Relaxed surfaces of FeWO4 (P2/c)

Miller indices refer to the conventional cell with roughly a = 4.7 Å, b = 5.7 Å, c = 5.0 Å, beta = 90.2°. A slab's termination, or an adsorbate's site, needn't be the most stable one. Unless it was free, the lattice is the bulk crystal's, which may come from another functional.

A (010) slab with OH added as an adsorbate (8 Fe, 1 H, 33 O and 8 W atoms, net moment 1 μB), relaxed in r2SCAN+U with the first 16 atoms held:
50
Lattice="4.9951 0 0 0.0249 9.5253 0 0 0 24.6941" pbc="T T F"
O 2.857 1.241 6.114
O 4.639 3.722 6.114
O 2.868 6.004 6.113
O 4.648 8.482 6.118
Fe 1.246 2.477 6.556
Fe 1.259 7.24 6.56
W 3.747 0.108 7.163
W 3.76 4.87 7.16
O 2.22 3.83 7.642
O 2.23 8.595 7.644
O 0.28 1.129 7.652
O 0.291 5.892 7.651
O 4.705 3.832 8.844
O 4.716 8.596 8.848
O 2.82 1.084 8.858
O 2.83 5.848 8.856
W 1.266 0.081 9.287
W 1.274 4.856 9.287
Fe 3.785 2.495 10.099
Fe 3.797 7.254 10.117
O 0.558 1.292 10.409
O 1.999 3.637 10.367
O 0.565 6.05 10.425
O 2.016 8.4 10.381
O 3.08 1.291 11.769
O 4.473 3.63 11.835
O 3.048 6.045 11.771
O 4.534 8.393 11.823
Fe 1.278 2.479 12.051
Fe 1.294 7.24 12.105
W 3.82 0.12 12.903
W 3.713 4.835 12.915
O 0.388 1.072 13.309
O 2.134 3.828 13.298
O 2.261 8.61 13.324
O 0.279 5.817 13.36
O 2.755 5.854 14.536
O 2.917 1.112 14.566
O 4.626 3.758 14.611
O 4.803 8.555 14.553
W 1.333 0.028 14.998
W 1.198 4.83 15.013
Fe 3.785 7.196 15.633
Fe 3.783 2.393 15.806
O 0.515 1.242 15.981
O 2.071 3.665 16.006
O 0.358 5.97 16.092
O 2.222 8.432 16.072
O 3.64 2.191 17.603
H 2.856 2.599 17.985

A (010) slab with OH added as an adsorbate (8 Fe, 1 H, 33 O and 8 W atoms, net moment 1 μB), relaxed in r2SCAN+U with the first 16 atoms held:
50
Lattice="4.9951 0 0 0.0249 9.5253 0 0 0 24.6941" pbc="T T F"
O 2.857 1.241 6.114
O 4.639 3.722 6.114
O 2.868 6.004 6.113
O 4.648 8.482 6.118
Fe 1.246 2.477 6.556
Fe 1.259 7.24 6.56
W 3.747 0.108 7.163
W 3.76 4.87 7.16
O 2.22 3.83 7.642
O 2.23 8.595 7.644
O 0.28 1.129 7.652
O 0.291 5.892 7.651
O 4.705 3.832 8.844
O 4.716 8.596 8.848
O 2.82 1.084 8.858
O 2.83 5.848 8.856
W 1.254 0.032 9.289
W 1.262 4.806 9.288
Fe 3.748 2.396 10.094
Fe 3.758 7.153 10.111
O 0.548 1.259 10.403
O 1.987 3.605 10.38
O 0.558 6.016 10.42
O 2.003 8.369 10.392
O 3.031 1.16 11.808
O 4.423 3.499 11.799
O 2.999 5.913 11.813
O 4.479 8.264 11.781
Fe 1.251 2.367 12.064
Fe 1.265 7.131 12.115
W 3.684 4.7 12.918
W 3.813 9.51 12.902
O 0.358 0.926 13.303
O 2.112 3.682 13.318
O 2.236 8.463 13.337
O 0.254 5.67 13.359
O 2.731 5.707 14.547
O 4.777 8.407 14.541
O 2.885 0.967 14.572
O 4.608 3.609 14.611
W 1.174 4.685 15.02
W 1.329 9.407 15.004
Fe 3.755 7.06 15.637
Fe 3.751 2.25 15.808
O 0.481 1.097 15.983
O 2.043 3.529 16.026
O 0.329 5.83 16.091
O 2.186 8.285 16.083
O 3.59 2.024 17.602
H 2.79 2.402 17.982

A (010) slab with O added as an adsorbate (8 Fe, 33 O and 8 W atoms), relaxed in r2SCAN+U with the first 16 atoms held:
49
Lattice="4.9951 0 0 0.0249 9.5253 0 0 0 24.6941" pbc="T T F"
O 2.857 1.241 6.114
O 4.639 3.722 6.114
O 2.868 6.004 6.113
O 4.648 8.482 6.118
Fe 1.246 2.477 6.556
Fe 1.259 7.24 6.56
W 3.747 0.108 7.163
W 3.76 4.87 7.16
O 2.22 3.83 7.642
O 2.23 8.595 7.644
O 0.28 1.129 7.652
O 0.291 5.892 7.651
O 4.705 3.832 8.844
O 4.716 8.596 8.848
O 2.82 1.084 8.858
O 2.83 5.848 8.856
W 1.254 0.034 9.289
W 1.262 4.806 9.289
Fe 3.749 2.398 10.096
Fe 3.761 7.158 10.113
O 0.549 1.258 10.404
O 1.989 3.607 10.381
O 0.558 6.019 10.416
O 2.006 8.371 10.392
O 3.036 1.17 11.821
O 4.431 3.512 11.784
O 3.003 5.931 11.808
O 4.482 8.276 11.787
Fe 1.253 2.372 12.063
Fe 1.268 7.145 12.11
W 3.699 4.716 12.905
W 3.816 9.517 12.915
O 0.363 0.935 13.315
O 2.126 3.693 13.304
O 0.27 5.679 13.344
O 2.236 8.471 13.339
O 2.752 5.707 14.547
O 4.781 8.401 14.544
O 2.888 0.969 14.592
O 4.625 3.613 14.571
W 1.195 4.684 15.006
W 1.329 9.404 15.013
Fe 3.767 7.054 15.659
Fe 3.767 2.305 15.773
O 0.468 1.075 16.004
O 2.054 3.514 16.003
O 0.341 5.826 16.072
O 2.196 8.28 16.085
O 3.863 2.45 17.561

A (010) slab with O added as an adsorbate (8 Fe, 33 O and 8 W atoms), relaxed in r2SCAN+U with the first 16 atoms held:
49
Lattice="4.9951 0 0 0.0249 9.5253 0 0 0 24.6941" pbc="T T F"
O 2.857 1.241 6.114
O 4.639 3.722 6.114
O 2.868 6.004 6.113
O 4.648 8.482 6.118
Fe 1.246 2.477 6.556
Fe 1.259 7.24 6.56
W 3.747 0.108 7.163
W 3.76 4.87 7.16
O 2.22 3.83 7.642
O 2.23 8.595 7.644
O 0.28 1.129 7.652
O 0.291 5.892 7.651
O 4.705 3.832 8.844
O 4.716 8.596 8.848
O 2.82 1.084 8.858
O 2.83 5.848 8.856
W 1.263 0.089 9.287
W 1.276 4.851 9.288
Fe 3.783 2.494 10.101
Fe 3.797 7.256 10.105
O 0.555 1.289 10.421
O 2 3.637 10.375
O 0.567 6.055 10.415
O 2.015 8.404 10.377
O 3.064 6.052 11.747
O 3.061 1.29 11.78
O 4.504 3.635 11.808
O 4.51 8.397 11.838
Fe 1.276 2.47 12.087
Fe 1.3 7.257 12.08
W 3.77 0.104 12.915
W 3.769 4.86 12.884
O 2.207 3.811 13.318
O 0.329 5.856 13.328
O 2.213 8.59 13.342
O 0.321 1.068 13.36
O 4.721 3.828 14.535
O 2.807 5.855 14.493
O 2.799 1.054 14.577
O 4.763 8.575 14.592
W 1.258 4.86 15.002
W 1.318 9.497 15.071
Fe 3.602 2.536 15.564
Fe 3.824 7.144 15.669
O 0.369 1.552 15.903
O 2.264 8.264 15.969
O 2.137 3.767 16.101
O 0.406 5.989 16.081
O 0.764 0.506 16.845

A (010) slab with O added as an adsorbate (8 Fe, 33 O and 8 W atoms, net moment 2 μB), relaxed in r2SCAN+U with the first 16 atoms held:
49
Lattice="4.9951 0 0 0.0249 9.5253 0 0 0 24.6941" pbc="T T F"
O 2.857 1.241 6.114
O 4.639 3.722 6.114
O 2.868 6.004 6.113
O 4.648 8.482 6.118
Fe 1.246 2.477 6.556
Fe 1.259 7.24 6.56
W 3.747 0.108 7.163
W 3.76 4.87 7.16
O 2.22 3.83 7.642
O 2.23 8.595 7.644
O 0.28 1.129 7.652
O 0.291 5.892 7.651
O 4.705 3.832 8.844
O 4.716 8.596 8.848
O 2.82 1.084 8.858
O 2.83 5.848 8.856
W 1.255 0.031 9.289
W 1.261 4.81 9.287
Fe 3.746 2.404 10.088
Fe 3.758 7.155 10.123
O 0.546 1.256 10.403
O 1.987 3.608 10.375
O 0.559 6.024 10.417
O 2.006 8.373 10.401
O 3.025 1.173 11.815
O 4.43 3.524 11.755
O 3.007 5.949 11.825
O 4.483 8.29 11.804
Fe 1.24 2.377 12.051
Fe 1.265 7.132 12.121
W 3.773 0.002 12.918
W 3.712 4.707 12.908
O 0.341 0.948 13.334
O 2.128 3.689 13.281
O 0.283 5.691 13.35
O 2.218 8.501 13.367
O 4.646 3.598 14.49
O 2.859 1.019 14.603
O 2.75 5.664 14.557
O 4.767 8.41 14.553
W 1.181 4.61 14.995
W 1.292 9.447 15.022
Fe 3.756 7.029 15.597
Fe 3.7 2.25 15.84
O 0.344 1.063 16.032
O 2.074 3.423 15.987
O 0.352 5.78 16.05
O 2.18 8.331 16.081
O 4.21 3.004 17.289

A (010) slab with O added as an adsorbate (8 Fe, 33 O and 8 W atoms, net moment 2 μB), relaxed in r2SCAN+U with the first 16 atoms held:
49
Lattice="4.9951 0 0 0.0249 9.5253 0 0 0 24.6941" pbc="T T F"
O 2.857 1.241 6.114
O 4.639 3.722 6.114
O 2.868 6.004 6.113
O 4.648 8.482 6.118
Fe 1.246 2.477 6.556
Fe 1.259 7.24 6.56
W 3.747 0.108 7.163
W 3.76 4.87 7.16
O 2.22 3.83 7.642
O 2.23 8.595 7.644
O 0.28 1.129 7.652
O 0.291 5.892 7.651
O 4.705 3.832 8.844
O 4.716 8.596 8.848
O 2.82 1.084 8.858
O 2.83 5.848 8.856
W 1.253 0.035 9.289
W 1.262 4.806 9.289
Fe 3.747 2.397 10.096
Fe 3.759 7.157 10.105
O 0.548 1.258 10.407
O 1.988 3.607 10.381
O 0.559 6.019 10.417
O 2.003 8.369 10.391
O 3.027 1.163 11.814
O 4.434 3.51 11.785
O 3.007 5.926 11.808
O 4.477 8.271 11.782
Fe 1.251 2.369 12.074
Fe 1.265 7.136 12.109
W 3.707 4.716 12.907
W 3.798 9.503 12.908
O 0.337 0.933 13.324
O 2.138 3.687 13.315
O 2.221 8.463 13.34
O 0.276 5.679 13.353
O 4.76 8.404 14.542
O 2.85 0.966 14.577
O 4.646 3.615 14.571
O 2.758 5.703 14.55
W 1.205 4.679 15.021
W 1.306 9.415 15.019
Fe 3.75 2.296 15.735
Fe 3.76 7.057 15.658
O 0.426 1.072 16.021
O 2.073 3.512 16.026
O 0.347 5.822 16.078
O 2.173 8.283 16.08
O 3.765 2.302 17.59

A (010) slab with O added as an adsorbate (8 Fe, 33 O and 8 W atoms), relaxed in r2SCAN+U with the first 16 atoms held:
49
Lattice="4.9951 0 0 0.0249 9.5253 0 0 0 24.6941" pbc="T T F"
O 2.857 1.241 6.114
O 4.639 3.722 6.114
O 2.868 6.004 6.113
O 4.648 8.482 6.118
Fe 1.246 2.477 6.556
Fe 1.259 7.24 6.56
W 3.747 0.108 7.163
W 3.76 4.87 7.16
O 2.22 3.83 7.642
O 2.23 8.595 7.644
O 0.28 1.129 7.652
O 0.291 5.892 7.651
O 4.705 3.832 8.844
O 4.716 8.596 8.848
O 2.82 1.084 8.858
O 2.83 5.848 8.856
W 1.254 0.033 9.289
W 1.262 4.809 9.289
Fe 3.749 2.402 10.09
Fe 3.759 7.156 10.112
O 0.546 1.261 10.398
O 1.988 3.608 10.379
O 0.56 6.016 10.425
O 1.999 8.366 10.394
O 3.024 1.164 11.776
O 4.426 3.508 11.807
O 3.007 5.918 11.819
O 4.469 8.261 11.79
Fe 1.251 2.379 12.057
Fe 1.266 7.137 12.124
W 3.692 4.71 12.929
W 3.795 9.524 12.89
O 0.341 0.942 13.28
O 2.119 3.687 13.32
O 2.214 8.486 13.344
O 0.268 5.666 13.38
O 2.85 1.016 14.513
O 2.74 5.718 14.54
O 4.631 3.587 14.631
O 4.756 8.456 14.555
W 1.189 4.662 15.025
W 1.305 9.477 14.999
Fe 3.746 7.082 15.614
Fe 3.701 2.229 15.833
O 0.427 1.193 15.947
O 2.164 3.558 16.021
O 0.348 5.819 16.084
O 2.16 8.342 16.062
O 3.202 1.497 17.18

A (010) slab with O2H added as an adsorbate (8 Fe, 1 H, 34 O and 8 W atoms, net moment 0.8 μB), relaxed in r2SCAN+U with the first 16 atoms held:
51
Lattice="4.9951 0 0 0.0249 9.5253 0 0 0 24.6941" pbc="T T F"
O 2.857 1.241 6.114
O 4.639 3.722 6.114
O 2.868 6.004 6.113
O 4.648 8.482 6.118
Fe 1.246 2.477 6.556
Fe 1.259 7.24 6.56
W 3.747 0.108 7.163
W 3.76 4.87 7.16
O 2.22 3.83 7.642
O 2.23 8.595 7.644
O 0.28 1.129 7.652
O 0.291 5.892 7.651
O 4.705 3.832 8.844
O 4.716 8.596 8.848
O 2.82 1.084 8.858
O 2.83 5.848 8.856
W 1.249 0.047 9.288
W 1.266 4.794 9.287
Fe 3.748 2.395 10.124
Fe 3.754 7.164 10.1
O 0.545 1.263 10.409
O 1.999 3.609 10.39
O 0.558 6.019 10.404
O 1.997 8.363 10.375
O 2.981 1.177 11.796
O 4.492 3.533 11.784
O 3.048 5.936 11.82
O 4.441 8.275 11.76
Fe 1.262 2.374 12.117
Fe 1.26 7.13 12.061
W 3.807 4.757 12.919
W 3.706 9.473 12.898
O 0.24 0.946 13.31
O 2.243 3.708 13.33
O 0.375 5.716 13.345
O 2.122 8.452 13.276
O 2.72 0.926 14.523
O 4.774 3.651 14.535
O 4.616 8.401 14.506
O 2.889 5.746 14.59
W 1.323 4.656 15.027
W 1.174 9.424 14.988
Fe 3.757 2.268 15.581
Fe 3.721 7.068 15.8
O 1.986 8.257 16.007
O 0.314 1.059 16.055
O 2.202 3.508 16.063
O 0.492 5.761 16.116
O 4.275 7.849 17.416
H 4.614 6.125 18.037
O 3.813 6.687 18.034

A (010) slab with O2H added as an adsorbate (8 Fe, 1 H, 34 O and 8 W atoms, net moment 1 μB), relaxed in r2SCAN+U with the first 16 atoms held:
51
Lattice="4.9951 0 0 0.0249 9.5253 0 0 0 24.6941" pbc="T T F"
O 2.857 1.241 6.114
O 4.639 3.722 6.114
O 2.868 6.004 6.113
O 4.648 8.482 6.118
Fe 1.246 2.477 6.556
Fe 1.259 7.24 6.56
W 3.747 0.108 7.163
W 3.76 4.87 7.16
O 2.22 3.83 7.642
O 2.23 8.595 7.644
O 0.28 1.129 7.652
O 0.291 5.892 7.651
O 4.705 3.832 8.844
O 4.716 8.596 8.848
O 2.82 1.084 8.858
O 2.83 5.848 8.856
W 1.253 0.035 9.289
W 1.263 4.806 9.289
Fe 3.748 2.399 10.094
Fe 3.759 7.156 10.112
O 0.55 1.26 10.407
O 1.987 3.608 10.386
O 0.553 6.018 10.412
O 2.008 8.37 10.388
O 3.028 1.171 11.8
O 4.428 3.512 11.792
O 2.993 5.921 11.818
O 4.487 8.279 11.779
Fe 1.252 2.377 12.074
Fe 1.267 7.144 12.104
W 3.697 4.709 12.917
W 3.801 9.515 12.898
O 0.343 0.949 13.334
O 2.124 3.687 13.349
O 0.256 5.707 13.343
O 2.24 8.461 13.326
O 2.856 0.97 14.541
O 4.769 8.433 14.547
O 4.631 3.657 14.566
O 2.73 5.713 14.557
W 1.161 4.712 15.015
W 1.318 9.437 15.016
Fe 3.736 7.089 15.597
Fe 3.761 2.233 15.747
O 0.51 1.073 16.083
O 1.98 3.594 16.145
O 0.311 5.873 16.059
O 2.193 8.302 16.075
H 2.07 3.107 17.559
O 3.614 2.138 17.793
O 2.528 2.635 18.354

A (010) slab with O2H added as an adsorbate (8 Fe, 1 H, 34 O and 8 W atoms, net moment 1 μB), relaxed in r2SCAN+U with the first 16 atoms held:
51
Lattice="4.9951 0 0 0.0249 9.5253 0 0 0 24.6941" pbc="T T F"
O 2.857 1.241 6.114
O 4.639 3.722 6.114
O 2.868 6.004 6.113
O 4.648 8.482 6.118
Fe 1.246 2.477 6.556
Fe 1.259 7.24 6.56
W 3.747 0.108 7.163
W 3.76 4.87 7.16
O 2.22 3.83 7.642
O 2.23 8.595 7.644
O 0.28 1.129 7.652
O 0.291 5.892 7.651
O 4.705 3.832 8.844
O 4.716 8.596 8.848
O 2.82 1.084 8.858
O 2.83 5.848 8.856
W 1.254 0.035 9.289
W 1.263 4.806 9.288
Fe 3.749 2.401 10.096
Fe 3.759 7.156 10.11
O 0.546 1.261 10.401
O 1.989 3.608 10.383
O 0.557 6.016 10.418
O 2.003 8.368 10.392
O 3.023 1.163 11.79
O 4.427 3.507 11.81
O 3.001 5.917 11.814
O 4.475 8.264 11.783
Fe 1.251 2.381 12.065
Fe 1.264 7.134 12.111
W 3.697 4.717 12.927
W 3.8 9.517 12.891
O 0.344 0.936 13.294
O 2.123 3.688 13.333
O 2.223 8.467 13.335
O 0.266 5.68 13.366
O 2.863 0.976 14.537
O 2.747 5.716 14.55
O 4.768 8.426 14.545
O 4.637 3.612 14.623
W 1.194 4.675 15.034
W 1.317 9.433 14.999
Fe 3.759 7.072 15.623
Fe 3.737 2.235 15.796
O 0.453 1.127 15.974
O 2.111 3.56 16.053
O 0.344 5.832 16.09
O 2.177 8.312 16.077
O 3.227 1.74 17.525
O 3.883 0.649 18.137
H 3.327 0.544 18.922

A (010) slab with O2H added as an adsorbate (8 Fe, 1 H, 34 O and 8 W atoms, net moment 1 μB), relaxed in r2SCAN+U with the first 16 atoms held:
51
Lattice="4.9951 0 0 0.0249 9.5253 0 0 0 24.6941" pbc="T T F"
O 2.857 1.241 6.114
O 4.639 3.722 6.114
O 2.868 6.004 6.113
O 4.648 8.482 6.118
Fe 1.246 2.477 6.556
Fe 1.259 7.24 6.56
W 3.747 0.108 7.163
W 3.76 4.87 7.16
O 2.22 3.83 7.642
O 2.23 8.595 7.644
O 0.28 1.129 7.652
O 0.291 5.892 7.651
O 4.705 3.832 8.844
O 4.716 8.596 8.848
O 2.82 1.084 8.858
O 2.83 5.848 8.856
W 1.255 0.033 9.289
W 1.262 4.807 9.288
Fe 3.749 2.402 10.095
Fe 3.759 7.156 10.112
O 0.547 1.26 10.401
O 1.989 3.607 10.381
O 0.556 6.016 10.417
O 2.005 8.369 10.393
O 3.029 1.166 11.801
O 4.424 3.508 11.807
O 2.997 5.918 11.812
O 4.482 8.268 11.784
Fe 1.251 2.379 12.061
Fe 1.265 7.135 12.113
W 3.689 4.715 12.925
W 3.814 9.52 12.896
O 0.359 0.932 13.297
O 2.114 3.688 13.327
O 2.238 8.467 13.336
O 0.254 5.684 13.364
O 2.736 5.711 14.545
O 4.779 8.42 14.548
O 2.888 0.974 14.562
O 4.627 3.608 14.613
W 1.179 4.67 15.028
W 1.333 9.416 15
Fe 3.759 7.062 15.61
Fe 3.751 2.226 15.823
O 0.493 1.115 15.977
O 2.092 3.56 16.05
O 0.33 5.822 16.091
O 2.195 8.3 16.081
O 3.356 1.688 17.592
O 4.084 2.92 17.846
H 3.355 3.536 18.03

A (010) slab with O2H added as an adsorbate (8 Fe, 1 H, 34 O and 8 W atoms, net moment 0.8 μB), relaxed in r2SCAN+U with the first 16 atoms held:
51
Lattice="4.9951 0 0 0.0249 9.5253 0 0 0 24.6941" pbc="T T F"
O 2.857 1.241 6.114
O 4.639 3.722 6.114
O 2.868 6.004 6.113
O 4.648 8.482 6.118
Fe 1.246 2.477 6.556
Fe 1.259 7.24 6.56
W 3.747 0.108 7.163
W 3.76 4.87 7.16
O 2.22 3.83 7.642
O 2.23 8.595 7.644
O 0.28 1.129 7.652
O 0.291 5.892 7.651
O 4.705 3.832 8.844
O 4.716 8.596 8.848
O 2.82 1.084 8.858
O 2.83 5.848 8.856
W 1.249 0.046 9.289
W 1.267 4.794 9.287
Fe 3.748 2.394 10.123
Fe 3.753 7.161 10.099
O 0.543 1.262 10.41
O 2 3.61 10.39
O 0.558 6.018 10.405
O 1.995 8.363 10.377
O 2.975 1.173 11.796
O 4.493 3.531 11.783
O 3.049 5.931 11.823
O 4.434 8.271 11.763
Fe 1.258 2.37 12.118
Fe 1.254 7.122 12.062
W 3.807 4.751 12.919
W 3.694 9.466 12.896
O 0.226 0.939 13.315
O 2.247 3.702 13.33
O 2.111 8.447 13.282
O 0.375 5.709 13.355
O 2.704 0.924 14.526
O 4.775 3.645 14.537
O 4.598 8.397 14.513
O 2.887 5.745 14.593
W 1.32 4.649 15.033
W 1.161 9.427 14.991
Fe 3.748 2.265 15.583
Fe 3.693 7.079 15.779
O 1.961 8.26 16.016
O 0.301 1.06 16.06
O 2.203 3.497 16.063
O 0.503 5.737 16.142
O 4.253 7.807 17.408
H 4.497 6.015 17.852
O 3.722 6.617 17.909

A (010) slab with O2H added as an adsorbate (8 Fe, 1 H, 34 O and 8 W atoms, net moment 1 μB), relaxed in r2SCAN+U with the first 16 atoms held:
51
Lattice="4.9951 0 0 0.0249 9.5253 0 0 0 24.6941" pbc="T T F"
O 2.857 1.241 6.114
O 4.639 3.722 6.114
O 2.868 6.004 6.113
O 4.648 8.482 6.118
Fe 1.246 2.477 6.556
Fe 1.259 7.24 6.56
W 3.747 0.108 7.163
W 3.76 4.87 7.16
O 2.22 3.83 7.642
O 2.23 8.595 7.644
O 0.28 1.129 7.652
O 0.291 5.892 7.651
O 4.705 3.832 8.844
O 4.716 8.596 8.848
O 2.82 1.084 8.858
O 2.83 5.848 8.856
W 1.254 0.032 9.288
W 1.262 4.806 9.288
Fe 3.747 2.395 10.096
Fe 3.76 7.159 10.112
O 0.548 1.255 10.405
O 1.989 3.605 10.378
O 0.558 6.021 10.415
O 2.006 8.371 10.393
O 3.032 1.167 11.837
O 4.433 3.51 11.77
O 3.005 5.935 11.808
O 4.48 8.283 11.792
Fe 1.248 2.359 12.063
Fe 1.264 7.143 12.109
W 3.701 4.709 12.895
W 3.808 9.508 12.931
O 0.351 0.936 13.341
O 2.127 3.689 13.289
O 0.274 5.674 13.341
O 2.228 8.466 13.348
O 4.624 3.609 14.546
O 4.771 8.389 14.544
O 2.866 0.961 14.623
O 2.759 5.682 14.554
W 1.196 4.666 14.993
W 1.318 9.403 15.029
Fe 3.768 7.039 15.654
Fe 3.784 2.334 15.783
O 0.408 1.026 16.042
O 2.025 3.454 15.979
O 0.353 5.801 16.069
O 2.183 8.265 16.09
O 4.103 2.669 17.592
O 3.562 3.848 18.161
H 2.626 3.616 18.269

A (010) slab with O2H added as an adsorbate (8 Fe, 1 H, 34 O and 8 W atoms, net moment 1 μB), relaxed in r2SCAN+U with the first 16 atoms held:
51
Lattice="4.9951 0 0 0.0249 9.5253 0 0 0 24.6941" pbc="T T F"
O 2.857 1.241 6.114
O 4.639 3.722 6.114
O 2.868 6.004 6.113
O 4.648 8.482 6.118
Fe 1.246 2.477 6.556
Fe 1.259 7.24 6.56
W 3.747 0.108 7.163
W 3.76 4.87 7.16
O 2.22 3.83 7.642
O 2.23 8.595 7.644
O 0.28 1.129 7.652
O 0.291 5.892 7.651
O 4.705 3.832 8.844
O 4.716 8.596 8.848
O 2.82 1.084 8.858
O 2.83 5.848 8.856
W 1.249 0.045 9.29
W 1.267 4.795 9.287
Fe 3.748 2.398 10.112
Fe 3.757 7.157 10.091
O 0.547 1.259 10.42
O 1.994 3.609 10.392
O 0.56 6.016 10.406
O 1.999 8.367 10.378
O 2.989 1.171 11.809
O 4.47 3.523 11.787
O 3.047 5.931 11.833
O 4.442 8.274 11.771
Fe 1.251 2.382 12.117
Fe 1.26 7.121 12.063
W 3.801 4.749 12.927
W 3.704 9.467 12.895
O 0.369 5.7 13.341
O 2.131 8.454 13.289
O 0.247 0.912 13.351
O 2.228 3.699 13.351
O 4.774 3.632 14.535
O 2.728 0.925 14.552
O 2.881 5.732 14.614
O 4.624 8.367 14.551
W 1.321 4.652 15.028
W 1.194 9.434 14.999
Fe 3.756 2.284 15.611
Fe 3.77 7.123 15.818
O 2.022 8.224 15.979
O 0.318 1.037 16.08
O 2.179 3.511 16.093
O 0.428 5.782 16.053
O 4.175 7.696 17.577
O 3.453 6.465 17.85
H 4.187 5.859 18.044

A (010) slab with O2H added as an adsorbate (8 Fe, 1 H, 34 O and 8 W atoms, net moment 1 μB), relaxed in r2SCAN+U with the first 16 atoms held:
51
Lattice="4.9951 0 0 0.0249 9.5253 0 0 0 24.6941" pbc="T T F"
O 2.857 1.241 6.114
O 4.639 3.722 6.114
O 2.868 6.004 6.113
O 4.648 8.482 6.118
Fe 1.246 2.477 6.556
Fe 1.259 7.24 6.56
W 3.747 0.108 7.163
W 3.76 4.87 7.16
O 2.22 3.83 7.642
O 2.23 8.595 7.644
O 0.28 1.129 7.652
O 0.291 5.892 7.651
O 4.705 3.832 8.844
O 4.716 8.596 8.848
O 2.82 1.084 8.858
O 2.83 5.848 8.856
W 1.254 0.033 9.289
W 1.262 4.807 9.289
Fe 3.746 2.395 10.094
Fe 3.759 7.16 10.109
O 0.548 1.255 10.407
O 1.988 3.605 10.378
O 0.559 6.02 10.418
O 2.005 8.371 10.393
O 3.031 1.167 11.835
O 4.433 3.512 11.772
O 3.005 5.935 11.807
O 4.479 8.282 11.787
Fe 1.248 2.358 12.067
Fe 1.263 7.144 12.112
W 3.699 4.71 12.895
W 3.807 9.506 12.927
O 0.349 0.933 13.338
O 2.127 3.691 13.29
O 0.27 5.675 13.348
O 2.23 8.461 13.349
O 4.775 8.387 14.538
O 2.865 0.96 14.618
O 4.621 3.613 14.551
O 2.753 5.69 14.554
W 1.194 4.675 14.996
W 1.32 9.403 15.029
Fe 3.767 7.045 15.654
Fe 3.78 2.335 15.777
O 0.413 1.029 16.036
O 2.019 3.456 15.977
O 0.35 5.804 16.078
O 2.181 8.266 16.095
O 4.058 2.601 17.605
O 3.52 3.776 18.186
H 2.586 3.541 18.3

A (010) slab (8 Fe, 32 O and 8 W atoms), relaxed in r2SCAN+U with the first 16 atoms held:
48
Lattice="4.9951 0 0 0.0249 9.5253 0 0 0 24.6941" pbc="T T F"
O 2.857 1.241 6.114
O 4.639 3.722 6.114
O 2.868 6.004 6.113
O 4.648 8.482 6.118
Fe 1.246 2.477 6.556
Fe 1.259 7.24 6.56
W 3.747 0.108 7.163
W 3.76 4.87 7.16
O 2.22 3.83 7.642
O 2.23 8.595 7.644
O 0.28 1.129 7.652
O 0.291 5.892 7.651
O 4.705 3.832 8.844
O 4.716 8.596 8.848
O 2.82 1.084 8.858
O 2.83 5.848 8.856
W 1.251 0.039 9.29
W 1.264 4.802 9.289
Fe 3.747 2.397 10.098
Fe 3.759 7.159 10.099
O 0.548 1.258 10.414
O 1.989 3.607 10.386
O 0.56 6.018 10.413
O 2.001 8.369 10.388
O 3.008 1.164 11.807
O 4.45 3.513 11.779
O 3.02 5.926 11.807
O 4.462 8.276 11.78
Fe 1.251 2.373 12.095
Fe 1.263 7.136 12.097
W 3.744 4.729 12.903
W 3.757 9.492 12.904
O 0.292 0.937 13.349
O 2.179 3.684 13.338
O 0.304 5.7 13.349
O 2.192 8.447 13.339
O 2.774 0.942 14.55
O 4.714 3.645 14.541
O 2.786 5.705 14.549
O 4.727 8.407 14.541
W 1.246 4.668 15.034
W 1.259 9.431 15.034
Fe 3.745 2.297 15.632
Fe 3.757 7.059 15.633
O 0.356 1.055 16.079
O 2.133 3.531 16.081
O 0.369 5.816 16.081
O 2.145 8.294 16.083
